Relaxed structures: Fm-3m PtSn2(111) on Fm-3m CdO(100)

3 cells of PtSn2(111) on 5 of CdO(100), with [10-1] along [001]; the film is strained by +3.1% and −0.8% in the plane and −1.2% along its normal. The learned potential PET-MAD placed the film on the substrate, for up to three pairs of terminations. DFT then relaxed up to 6 Å on each side of the interface, with the rest of the substrate held and the rest of the film rigid, and the same atoms of each slab alone.

The interface (50 Cd, 50 O, 12 Pt and 24 Sn atoms), relaxed in r2SCAN+rVV10:
136
Lattice="3.3274 3.3274 0 -9.9822 6.6548 0 0 0 50.4" pbc="T T F"
Cd -1.663 1.662 6.944
O -3.328 3.326 6.937
O 0 3.326 6.937
O 3.327 3.326 6.937
Cd -4.99 4.989 6.944
Cd -1.663 4.989 6.944
O -6.655 6.654 6.937
O -3.328 6.654 6.937
Cd -8.318 8.317 6.944
Cd -4.99 8.317 6.944
O -1.668 1.662 9.28
O 1.66 1.662 9.28
Cd -3.33 3.325 9.268
Cd -0.003 3.325 9.268
Cd 3.325 3.325 9.268
O -4.995 4.989 9.28
O -1.668 4.989 9.28
Cd -6.657 6.652 9.268
Cd -3.33 6.652 9.268
O -4.995 8.317 9.28
O 0 0 11.608
Cd -1.664 1.664 11.608
Cd 1.664 1.664 11.608
O -3.327 3.327 11.608
O 0 3.327 11.608
Cd -4.991 4.991 11.608
Cd -1.664 4.991 11.608
O -6.655 6.655 11.608
O -3.327 6.655 11.608
Cd -4.991 8.319 11.608
Cd 0 0 13.961
O -1.664 1.664 13.961
O 1.664 1.664 13.961
Cd -3.327 3.327 13.961
Cd 0 3.327 13.961
O -4.991 4.991 13.961
O -1.664 4.991 13.961
Cd -6.655 6.655 13.961
Cd -3.327 6.655 13.961
O -4.991 8.319 13.961
O 0 0 16.314
Cd -1.664 1.664 16.314
Cd 1.664 1.664 16.314
O -3.327 3.327 16.314
O 0 3.327 16.314
Cd -4.991 4.991 16.314
Cd -1.664 4.991 16.314
O -6.655 6.655 16.314
O -3.327 6.655 16.314
Cd -4.991 8.319 16.314
Cd 0 0 18.667
O -1.664 1.664 18.667
O 1.664 1.664 18.667
Cd -3.327 3.327 18.667
Cd 0 3.327 18.667
O -4.991 4.991 18.667
O -1.664 4.991 18.667
Cd -6.655 6.655 18.667
Cd -3.327 6.655 18.667
O -4.991 8.319 18.667
O 0 0 21.02
Cd -1.664 1.664 21.02
Cd 1.664 1.664 21.02
O -3.327 3.327 21.02
O 0 3.327 21.02
Cd -4.991 4.991 21.02
Cd -1.664 4.991 21.02
O -6.655 6.655 21.02
O -3.327 6.655 21.02
Cd -4.991 8.319 21.02
Cd 0 0 23.372
O -1.664 1.664 23.372
O 1.664 1.664 23.372
Cd -3.327 3.327 23.372
Cd 0 3.327 23.372
O -4.991 4.991 23.372
O -1.664 4.991 23.372
Cd -6.655 6.655 23.372
Cd -3.327 6.655 23.372
O -4.991 8.319 23.372
Cd -5.009 5.008 25.623
Cd -1.658 1.659 25.694
O -3.265 3.265 25.688
Cd -1.651 4.979 25.661
O -3.34 6.667 25.659
Cd -8.31 8.311 25.748
Cd -5.026 8.354 25.72
O 0.059 3.27 25.81
O -6.711 6.711 25.769
O -0.066 0.066 25.904
O -4.966 4.965 27.863
O -1.642 4.97 27.925
Cd -3.319 6.646 27.902
Cd -3.402 3.404 27.978
O -5.019 8.347 28.003
Cd -0.054 3.385 28.096
Cd -6.534 6.534 28.14
Cd -6.627 9.957 28.236
O 1.593 1.736 28.455
O -1.781 1.787 28.493
Sn -7.871 7.873 30.513
Sn -2.135 2.133 30.574
Sn -3.357 6.681 30.689
Pt -0.344 0.342 31.538
Pt -1.45 4.774 31.521
Pt -5.975 5.965 31.545
Sn -4.066 4.058 32.316
Sn 0.392 2.928 32.399
Sn -5.171 8.489 32.374
Sn -1.491 4.815 34.229
Sn -5.932 5.93 34.248
Sn -0.376 0.372 34.265
Pt -4.075 4.071 35.138
Pt 0.362 2.963 35.19
Pt -5.172 8.498 35.192
Sn -2.211 2.203 36.071
Sn -3.32 6.639 36.071
Sn -7.756 7.748 36.071
Sn 0.353 2.967 37.943
Sn -4.084 4.076 37.943
Sn -5.193 8.512 37.943
Pt -2.223 2.215 38.847
Pt -3.332 6.652 38.847
Pt -7.768 7.761 38.847
Sn -0.368 0.359 39.731
Sn -1.477 4.795 39.731
Sn -5.913 5.904 39.731
Sn -2.257 2.241 41.674
Sn -3.366 6.678 41.674
Sn -7.803 7.787 41.674
Pt -0.389 0.37 42.427
Pt -1.498 4.807 42.427
Pt -5.934 5.916 42.427
Sn 0.35 2.951 43.51
Sn -4.087 4.06 43.51
Sn -5.196 8.497 43.51

The strained slab of Fm-3m PtSn2(111) alone (12 Pt and 24 Sn atoms), relaxed in r2SCAN+rVV10:
36
Lattice="3.3274 3.3274 0 -9.9822 6.6548 0 0 0 26.88" pbc="T T F"
Sn -2.262 2.261 6.965
Sn -3.371 6.698 6.965
Sn -7.808 7.807 6.965
Pt -0.4 0.404 8.034
Pt -1.509 4.841 8.034
Pt -5.946 5.95 8.034
Sn 0.358 2.973 8.762
Sn -4.078 4.083 8.762
Sn -5.187 8.519 8.762
Sn -0.412 0.412 10.707
Sn -1.521 4.849 10.707
Sn -5.958 5.958 10.707
Pt 0.331 2.994 11.58
Pt -4.106 4.103 11.58
Pt -5.215 8.539 11.58
Sn -2.245 2.241 12.501
Sn -3.354 6.678 12.501
Sn -7.791 7.787 12.501
Sn 0.319 3.006 14.373
Sn -4.118 4.115 14.373
Sn -5.227 8.551 14.373
Pt -2.257 2.254 15.278
Pt -3.366 6.69 15.278
Pt -7.802 7.8 15.278
Sn -0.402 0.398 16.162
Sn -1.511 4.834 16.162
Sn -5.948 5.943 16.162
Sn -2.292 2.28 18.104
Sn -3.401 6.717 18.104
Sn -7.837 7.826 18.104
Pt -0.423 0.409 18.857
Pt -1.532 4.846 18.857
Pt -5.969 5.955 18.857
Sn 0.316 2.99 19.94
Sn -4.121 4.099 19.94
Sn -5.23 8.536 19.94
